Relaxed point defects in NdAsO4 (P21/c)

Each is one defect in a periodic cell, named by the atoms that it adds and removes. Nearby atoms may have rearranged, and its site needn't be the most stable one. Unless it was free, the lattice is the bulk crystal's, which may come from another functional.

Ce in place of one Nd atom (As12CeNd11O48, charge -1, atomic moments summing to 1.7 μB), relaxed in HSE06:
72
Lattice="-6.6911 7.1266 0.0119 -1.789 -7.1266 -6.6937 -4.9021 -7.1266 6.7056" pbc="T T T"
O -8.245 -1.108 -5.969
As -7.384 -2.444 -5.396
O -4.227 -7.189 -5.011
Ce -1.865 -6 -4.82
As -5.357 -5.987 -4.669
O -6.346 -2.162 -4.099
O -4.456 -4.702 -4.029
O -6.425 0.665 -3.607
O -6.503 -6.425 -3.498
O -8.673 -0.721 -3.177
O -4.015 -9.557 -2.614
O -8.831 -5.015 -2.611
O -2.153 -5.003 -2.57
O -4.022 -2.441 -2.602
As -3.103 -1.15 -1.998
As -9.803 -1.133 -1.987
Nd -6.538 -1.034 -1.951
Nd -6.563 -8.171 -1.851
O -4.287 -7.076 -1.704
O -6.616 -10.662 -1.567
O -6.59 -3.518 -1.608
O -4.253 0.026 -1.612
O -6.602 3.603 -1.602
Nd -4.355 2.482 -1.514
Nd -11.048 -4.585 -1.415
Nd -4.336 -4.625 -1.429
As -7.784 -4.681 -1.335
As -7.778 2.432 -1.294
O -6.868 1.109 -0.759
O -8.757 -8.618 -0.715
O -6.925 -6.003 -0.724
O -2.062 -1.601 -0.745
O -8.725 -1.49 -0.74
O -8.951 -4.264 -0.177
O -8.961 -11.437 -0.136
O -2.23 -4.348 -0.104
O -11.122 -2.703 0.121
O -4.447 4.31 0.11
O -4.421 -2.844 0.188
O -6.389 -8.133 0.714
O -6.413 -1.069 0.74
O -4.608 -5.616 0.772
O -11.514 -5.275 0.801
O -4.636 1.565 0.789
As -5.576 -9.484 1.317
As -5.586 -2.412 1.344
Nd -9.06 -9.619 1.515
Nd -9.056 -2.554 1.495
Nd -2.351 -2.507 1.484
O -6.816 -10.581 1.645
O -6.779 -3.576 1.609
O -6.787 3.519 1.587
O -9.067 -0.038 1.741
As -10.19 -6.066 1.828
Nd -6.844 -6.071 1.948
Nd -6.805 1.06 1.899
As -3.551 -5.982 2.03
O -8.865 -7.343 2.064
O -9.324 -4.737 2.583
O -11.206 -2.088 2.613
O -4.546 -2.109 2.638
O -9.355 2.453 2.65
O -4.681 -6.401 3.217
O -6.885 -0.706 3.546
O -6.791 -7.827 3.615
O -7.068 -4.984 4.091
O -8.926 -2.425 4.088
As -8.03 -1.13 4.718
Nd -11.455 -1.071 4.854
O -9.186 0.056 5.061
As -6.022 -4.708 5.382
O -5.207 -6.073 5.937

Ce in place of one Nd atom (As12CeNd11O48, charge -2, atomic moments summing to 1 μB), loosely relaxed in HSE06:
72
Lattice="-6.6911 7.1266 0.0119 -1.789 -7.1266 -6.6937 -4.9021 -7.1266 6.7056" pbc="T T T"
O -6.098 -2.903 -6.398
O -8.101 -1.112 -6.007
As -7.3 -2.424 -5.295
O -4.221 -7.209 -4.927
Ce -1.936 -6.192 -4.75
As -5.349 -5.986 -4.64
O -4.452 -4.675 -4.072
O -6.216 -2.033 -4.051
O -6.52 -6.376 -3.488
O -6.494 0.73 -3.54
O -8.712 -1.21 -3.432
O -4.18 -9.375 -2.593
O -8.836 -5.024 -2.601
O -3.794 -2.599 -2.637
O -2.676 -6.252 -2.448
As -9.879 -0.843 -2.113
As -3.108 -1.2 -1.986
Nd -6.56 -8.252 -1.911
Nd -6.734 -0.98 -1.896
O -4.338 -0.072 -1.741
O -6.61 -10.705 -1.603
O -6.575 -3.539 -1.613
Nd -10.978 -4.49 -1.481
As -7.705 2.579 -1.529
O -4.62 -7.196 -1.442
Nd -4.259 -4.761 -1.402
Nd -4.422 2.52 -1.384
As -7.777 -4.684 -1.329
O -6.417 3.797 -1.302
O -8.77 -8.597 -0.779
O -8.845 -1.335 -0.821
O -6.733 1.273 -0.793
O -2.059 -1.465 -0.688
O -7.007 -6.023 -0.646
O -2.165 -4.323 -0.193
O -8.944 -4.166 -0.202
O -8.919 -11.415 -0.113
O -4.414 -2.846 0.135
O -11.152 -2.844 0.239
O -11.256 -5.627 0.702
O -6.508 -1.125 0.671
O -6.576 -8.317 0.825
O -4.64 -5.569 0.828
O -4.588 1.435 0.754
As -5.595 -2.432 1.266
As -5.6 -9.572 1.412
Nd -9.035 -2.428 1.41
Nd -8.967 -9.613 1.501
Nd -2.276 -2.523 1.51
O -6.789 -3.591 1.59
O -9.047 -7.13 1.742
O -9.081 0.019 1.717
O -6.68 3.515 1.676
O -6.727 -10.78 1.767
Nd -6.795 1.098 1.789
Nd -6.815 -6.063 1.934
As -10.242 -5.957 1.997
As -3.556 -5.942 2.06
O -9.386 -4.634 2.614
O -4.576 -2.081 2.558
O -11.207 -2.034 2.646
O -9.35 2.495 2.663
O -4.694 -6.357 3.234
O -6.915 -0.697 3.434
O -6.854 -7.821 3.577
O -7.081 -5.035 4.117
O -8.918 -2.42 4.079
As -8.026 -1.099 4.644
Nd -11.437 -1.05 4.892
O -9.19 0.094 4.948
As -6.019 -4.736 5.391
O -5.184 -6.067 6.001

Ce in place of one Nd atom (As12CeNd11O48, charge -3), loosely relaxed in HSE06:
72
Lattice="-6.6911 7.1266 0.0119 -1.789 -7.1266 -6.6937 -4.9021 -7.1266 6.7056" pbc="T T T"
O -6.101 -2.922 -6.393
O -8.07 -1.123 -6.015
As -7.265 -2.426 -5.274
O -2.421 -4.439 -5.108
O -4.209 -7.141 -4.913
Ce -1.921 -6.255 -4.816
As -5.417 -5.996 -4.607
O -6.188 -2.01 -4.041
O -4.812 -4.596 -3.919
O -6.521 0.692 -3.59
O -6.584 -6.541 -3.514
O -8.731 -1.225 -3.463
O -3.677 -2.622 -2.683
O -4.189 -9.352 -2.563
O -2.718 -6.236 -2.576
O -8.797 -5.02 -2.559
As -9.89 -0.805 -2.148
As -3.049 -1.214 -1.987
Nd -6.702 -0.97 -1.901
Nd -6.538 -8.322 -1.841
O -4.324 -0.127 -1.767
O -6.646 -10.766 -1.588
O -6.572 -3.504 -1.576
As -7.713 2.59 -1.606
O -4.624 -7.156 -1.462
Nd -4.272 -4.74 -1.423
Nd -10.984 -4.41 -1.413
Nd -4.475 2.531 -1.426
O -6.458 3.837 -1.396
As -7.754 -4.669 -1.277
O -8.833 -1.237 -0.856
O -6.715 1.298 -0.867
O -8.759 -8.558 -0.704
O -2.054 -1.468 -0.655
O -6.945 -6.002 -0.628
O -2.165 -4.305 -0.275
O -8.929 -4.146 -0.17
O -4.403 -2.861 0.139
O -11.121 -2.793 0.286
O -11.29 -5.62 0.695
O -6.52 -1.172 0.692
O -4.545 -5.648 0.835
O -4.618 1.4 0.751
O -6.645 -8.525 0.921
As -5.595 -2.481 1.283
Nd -9.045 -2.307 1.369
Nd -8.885 -9.768 1.463
Nd -2.258 -2.506 1.472
O -6.76 -3.667 1.575
As -5.487 -9.662 1.689
O -6.661 3.524 1.677
O -8.991 -6.949 1.777
O -8.939 0.11 1.753
Nd -6.681 -6.215 1.888
Nd -6.774 1.115 1.861
As -10.26 -5.861 2.006
As -3.467 -5.903 2.099
O -10.981 -1.467 2.461
O -4.561 -2.148 2.571
O -9.227 2.554 2.598
O -9.635 -4.446 2.68
O -4.562 -6.123 3.363
O -6.904 -0.755 3.486
O -6.752 -7.815 3.632
O -7.097 -5.105 4.013
O -8.96 -2.385 4.187
As -8.013 -1.091 4.711
Nd -11.331 -1.012 4.836
O -9.139 0.142 4.994
As -6.077 -4.799 5.325
O -5.314 -6.146 5.999
O -7.277 -4.254 6.381
